Relaxed crystal structures

Pb2SbCl (R-3m), relaxed in r2SCAN+rVV10:
{"group": "R-3m", "cell": {"a": 4.538, "c": 21.014}, "sites": [["Pb", "6c", 0, 0, 0.2535], ["Sb", "3a", 0, 0, 0], ["Cl", "3b", 0, 0, 0.5]]}

Pb2BiCl (R-3m), relaxed in r2SCAN+rVV10:
{"group": "R-3m", "cell": {"a": 4.631, "c": 20.706}, "sites": [["Pb", "6c", 0, 0, 0.2507], ["Bi", "3a", 0, 0, 0], ["Cl", "3b", 0, 0, 0.5]]}

Sn2SbCl (R-3m), relaxed in r2SCAN:
{"group": "R-3m", "cell": {"a": 4.457, "c": 20.988}, "sites": [["Sn", "6c", 0, 0, 0.255], ["Sb", "3a", 0, 0, 0], ["Cl", "3b", 0, 0, 0.5]]}

NaBiPo2 (R-3m), relaxed in r2SCAN:
{"group": "R-3m", "cell": {"a": 4.594, "c": 23.297}, "sites": [["Po", "6c", 0, 0, 0.2536], ["Bi", "3a", 0, 0, 0], ["Na", "3b", 0, 0, 0.5]]}
